Relaxed crystal structures

GeAs2Se4 (R-3m), relaxed in r2SCAN+D4:
{"group": "R-3m", "cell": {"a": 3.819, "c": 37.86}, "sites": [["Ge", "3a", 0, 0, 0], ["As", "6c", 0, 0, 0.4235], ["Se", "6c", 0, 0, 0.1276], ["Se", "6c", 0, 0, 0.2898]]}
